Relaxed structures from a DFT study of the perfect 60° dislocation in BP (F-43m)

They can include metastable forms and reference structures, such as a clean host or a free molecule. Learned potentials proposed many of the starting structures, and made any amorphous part.

A clean dipole's atoms and cell (144 B and 144 P atoms), relaxed in r2SCAN:
288
Lattice="15.1838 -15.7782 -0.8125 18.2941 15.7782 0.3235 0 0 6.4152" pbc="T T T"
P 14.305 -1.655 -0.197
B 16.111 -0.984 -0.187
P 19.785 -1.648 -0.089
P 21.63 1.051 -0.112
P 16.005 -14.802 -0.011
P 18.217 -12.209 0.037
P 16.477 -6.921 0.039
B 18.341 -6.28 0.033
P 12.701 -4.291 0.015
P 18.248 -4.303 -0.023
B 14.509 -3.62 -0.043
B 20.092 -3.619 -0.008
B 21.545 -0.953 -0.034
P 12.638 -12.123 0.096
B 14.512 -11.487 0.064
P 20.265 -9.612 0.073
P 14.606 -9.525 0.083
B 22.187 -8.961 0.122
B 16.479 -8.891 0.059
P 22.182 -6.912 0.094
B 12.779 -6.244 0.084
B 24.08 -6.16 0.139
P 24.077 -4.091 0.112
P 8.8 -1.741 0.119
B 23.678 1.041 0.097
B 10.952 -8.831 0.183
P 10.952 -6.883 0.2
B 26.122 -3.44 0.209
P 26.508 -1.445 0.246
P 9.126 -9.483 0.265
B 9.075 -3.678 0.275
B 28.47 -0.901 0.285
B 7.339 -6.348 0.394
P 28.84 1.066 0.356
B 30.717 1.69 0.353
B 25.266 1.917 0.364
P 7.343 -4.459 0.469
B 27.356 4.372 0.523
B 3.8 -3.692 0.622
P 25.509 3.805 0.582
P 4.039 -1.765 0.738
B 23.787 6.958 0.746
B 5.907 -1.231 0.754
B 2.731 1.606 0.8
P 23.793 8.865 0.806
P 6.324 0.656 0.882
B 5.01 4.158 0.873
B 22.017 4.373 0.86
P 21.981 6.319 0.87
B 20.171 9.527 0.946
P 9.037 3.442 1.033
P 10.843 6.23 1.028
B 18.332 6.914 1.024
P 12.723 8.921 1.032
P 18.331 8.873 1.009
B 14.626 9.555 1.043
P 20.253 11.474 0.989
B 16.637 12.173 1.049
B 9.454 1.482 1.146
P 14.757 3.624 1.148
P 20.271 3.65 1.099
B 10.913 4.226 1.079
B 16.586 4.287 1.134
P 16.495 6.256 1.069
B 12.724 6.923 1.056
P 14.728 11.53 1.053
P 16.898 14.139 1.091
B 18.793 14.791 1.084
P 13.182 0.978 1.223
B 14.996 1.653 1.248
P 11.556 -1.698 1.346
B 13.351 -0.99 1.36
P 18.776 1 1.366
B 20.618 1.703 1.4
P 17.057 -1.65 1.455
B 18.857 -0.977 1.479
B 15.161 -14.123 1.611
B 17.315 -11.529 1.649
P 19.308 -6.939 1.649
B 15.54 -6.255 1.638
P 15.452 -4.287 1.575
P 21.111 -4.261 1.628
B 11.776 -3.636 1.614
B 17.282 -3.628 1.558
P 22.488 -1.596 1.602
P 15.401 -12.16 1.656
B 11.777 -11.434 1.719
P 17.409 -9.557 1.661
B 13.7 -8.856 1.697
B 19.316 -8.935 1.67
P 13.7 -6.901 1.682
B 21.195 -6.264 1.676
B 23.019 -3.513 1.68
P 23.996 -0.068 1.7
B 8.106 0.657 1.661
P 11.854 -9.49 1.76
P 25.04 -6.849 1.766
B 10.04 -6.235 1.841
P 9.983 -4.279 1.849
P 27.039 -4.167 1.82
B 29.012 -3.565 1.848
B 25.839 -0.588 1.85
P 29.314 -1.597 1.884
B 31.231 -0.958 1.891
P 31.56 1.007 1.944
P 8.246 -6.937 1.961
P 26.218 1.314 1.967
B 28.061 1.811 1.974
B 6.469 -3.841 2.122
P 28.232 3.727 2.092
P 4.643 -4.374 2.192
B 24.665 4.46 2.237
B 26.533 6.934 2.228
P 6.695 -1.98 2.335
P 24.693 6.36 2.312
B 3.228 -1.042 2.354
P 3.55 0.921 2.407
B 5.453 1.466 2.434
P 22.899 3.82 2.426
B 22.891 9.489 2.445
P 5.917 3.44 2.489
B 21.062 6.934 2.503
P 21.064 8.87 2.526
B 7.981 4.059 2.589
P 7.96 6.125 2.563
P 19.253 6.257 2.623
B 9.857 6.88 2.609
P 15.555 8.891 2.646
B 17.425 9.538 2.623
B 11.773 9.598 2.627
P 17.523 11.502 2.642
B 19.392 12.151 2.613
P 10.525 0.95 2.744
P 11.946 3.596 2.714
B 13.788 4.292 2.732
B 19.335 4.297 2.693
P 13.695 6.268 2.674
B 15.556 6.92 2.668
P 19.638 14.111 2.678
B 12.286 1.636 2.808
P 17.536 3.624 2.756
B 10.608 -1.023 2.858
P 15.958 0.988 2.904
B 17.785 1.661 2.916
P 14.297 -1.655 3.014
B 16.105 -0.985 3.023
P 19.786 -1.649 3.118
P 21.632 1.051 3.096
P 16.007 -14.802 3.214
P 16.477 -6.921 3.246
B 18.341 -6.281 3.24
P 12.702 -4.291 3.224
P 18.248 -4.303 3.184
B 14.508 -3.621 3.165
B 20.093 -3.62 3.2
P 8.743 -1.584 3.156
B 21.546 -0.953 3.173
P 18.218 -12.207 3.253
P 12.637 -12.122 3.302
B 14.511 -11.487 3.27
P 20.265 -9.61 3.285
P 14.606 -9.525 3.29
B 22.187 -8.958 3.333
B 16.479 -8.891 3.266
P 22.181 -6.911 3.303
B 12.779 -6.245 3.292
B 24.08 -6.159 3.348
P 24.077 -4.09 3.32
B 23.679 1.041 3.305
B 10.954 -8.837 3.388
P 10.955 -6.894 3.407
B 26.122 -3.44 3.417
P 9.126 -9.486 3.471
B 9.058 -3.607 3.505
P 26.508 -1.445 3.453
B 28.47 -0.901 3.492
B 8.12 0.42 3.468
B 7.343 -6.334 3.606
P 28.84 1.067 3.562
B 30.716 1.691 3.559
B 25.266 1.917 3.572
P 7.346 -4.436 3.684
B 27.356 4.37 3.73
B 3.792 -3.703 3.828
P 25.509 3.804 3.789
P 4.023 -1.783 3.95
B 5.878 -1.259 3.948
P 6.279 0.623 3.971
B 2.737 1.607 4.031
B 23.789 6.963 3.954
P 23.796 8.873 4.015
B 5.011 4.162 4.091
B 22.017 4.375 4.067
P 21.982 6.322 4.077
B 9.369 1.405 4.214
P 9.013 3.398 4.215
P 10.835 6.219 4.233
B 18.331 6.913 4.232
P 12.721 8.918 4.24
P 18.33 8.871 4.217
B 20.168 9.523 4.154
P 20.249 11.468 4.197
P 20.271 3.651 4.305
B 10.898 4.206 4.28
B 16.587 4.287 4.345
P 16.496 6.256 4.277
B 12.72 6.916 4.263
B 14.625 9.553 4.251
P 14.727 11.529 4.261
B 16.638 12.173 4.257
P 16.898 14.138 4.299
B 18.794 14.792 4.294
P 14.76 3.624 4.361
P 13.19 0.979 4.459
B 15.001 1.653 4.48
P 11.53 -1.694 4.557
B 13.338 -0.991 4.576
P 18.776 1 4.571
B 20.618 1.704 4.605
P 17.059 -1.651 4.661
B 18.858 -0.977 4.685
B 15.144 -14.121 4.818
B 15.54 -6.255 4.846
P 15.453 -4.288 4.782
P 21.111 -4.26 4.836
B 11.773 -3.636 4.821
B 17.283 -3.628 4.765
P 22.488 -1.595 4.81
P 15.396 -12.158 4.863
B 17.309 -11.525 4.856
B 11.777 -11.434 4.928
P 17.407 -9.554 4.869
B 13.701 -8.857 4.904
B 19.314 -8.932 4.878
P 13.7 -6.902 4.89
P 19.307 -6.937 4.857
B 21.194 -6.262 4.884
B 23.019 -3.512 4.888
P 23.996 -0.067 4.908
P 11.854 -9.488 4.969
P 25.041 -6.849 4.973
B 10.043 -6.244 5.035
P 9.986 -4.295 5.038
P 27.039 -4.167 5.027
B 29.012 -3.564 5.055
P 29.314 -1.597 5.091
B 31.23 -0.957 5.098
B 25.839 -0.587 5.058
P 8.247 -6.944 5.166
P 31.553 1.008 5.151
P 26.219 1.315 5.175
B 28.063 1.811 5.182
B 6.484 -3.801 5.339
P 28.233 3.728 5.3
P 4.653 -4.355 5.402
B 24.664 4.459 5.444
B 26.532 6.93 5.433
P 24.693 6.358 5.519
P 6.764 -1.919 5.557
B 3.232 -1.046 5.562
P 3.622 0.909 5.618
B 5.632 1.449 5.639
P 22.898 3.818 5.634
P 5.956 3.439 5.694
B 21.065 6.939 5.712
P 21.069 8.877 5.734
B 22.899 9.501 5.654
B 7.993 4.046 5.791
P 7.968 6.122 5.769
P 19.256 6.26 5.83
B 9.86 6.88 5.816
B 17.423 9.536 5.831
B 11.774 9.599 5.834
B 19.392 12.15 5.82
P 10.329 0.894 5.93
P 11.917 3.583 5.917
B 13.773 4.278 5.938
B 19.338 4.3 5.901
P 13.687 6.26 5.881
B 15.552 6.915 5.875
P 15.553 8.888 5.854
P 17.522 11.501 5.85
P 19.638 14.111 5.887
B 12.156 1.611 5.994
P 17.541 3.626 5.964
B 10.547 -1.046 6.082
P 15.977 0.99 6.112
B 17.796 1.662 6.125
